Tetragonal Au2CdSiSe4 from first principles

This crystal was modelled from Ag2CdSiSe4 (I-42m; itself a constructed crystal) by replacing Ag by Au.

Method
We optimised the atoms and lattice with plane-wave PBEsol in VASP, keeping the symmetry. For comparison we relaxed it with the hybrid HSE06 (VASP) and the machine-learned potential PET-MAD-S 1.6.

Computing times, on virtual CPUs of a shared Intel Xeon server
Method | k-points | One run
PBEsol (VASP) | 6×6×6 | 88 s on 1 CPU
r2SCAN (VASP) | 6×6×6 | 2.4 min on 2 CPUs
MS0 (VASP) | 6×6×6 | 2.3 min on 2 CPUs
PBE0 (VASP) | 3×3×3 | 3.5 min on 8 CPUs
HSE06 (VASP) | 3×3×3 | 2.3 min on 12 CPUs
PET-MAD-S 1.6 | n/a | under 1 s on 1 CPU
One run is the wall time to compute the 8-atom cell from scratch, at fixed geometry with those k-points, plus any analysis of its bands, orbitals and charges, which differs between methods. Semilocal runs correct the energies, forces and stresses of PBE0 (VASP) and HSE06 (VASP) for a coarse k-mesh, and a single run's time leaves them out.

A machine-learned potential finds that this structure, once disturbed, distorts and gains at least 54 meV per atom. The HSE06 k-mesh is coarse, which can put its gap about 0.1 eV off.

Properties
Property | Method and value
Band gap (eV) | PBEsol gives 0.00, HSE06 gives 0.46
Formation energy (eV/atom) | PBEsol gives −0.193, HSE06 gives −0.313, PET-MAD-S 1.6 gives −0.269
Volume per atom (Å³) | PBEsol gives 24.82, HSE06 gives 25.32, PET-MAD-S 1.6 gives 25.13
Harmonic-mean electron mass (m_e) | HSE06 gives 0.060
Harmonic-mean hole mass (m_e) | HSE06 gives 0.15
Highest TO phonon at Γ (cm⁻¹) | PBEsol gives 377, PET-MAD-S 1.6 gives 380

It has no band gap in PBEsol. PBE0 typically makes a semiconductor's gap 0.5 eV too wide. The hybrid PBE0 in the program VASP disagrees on the band gap, giving 1.06 eV.

Stability
At 0 K, PBEsol finds a vibration that is very soft or unstable.

Structure
The crystal is tetragonal (I-42m). Its primitive cell in extended XYZ format, in Å:
8
Lattice="-2.9339 2.9339 5.7674 2.9339 -2.9339 5.7674 2.9339 2.9339 -5.7674" pbc="T T T"
Si 0 0 5.767
Se 1.315 -1.315 4.379
Se 1.619 1.619 1.388
Se -1.315 1.315 4.379
Se 1.315 1.315 7.155
Au 2.934 0 2.884
Au 0 2.934 2.884
Cd 0 0 0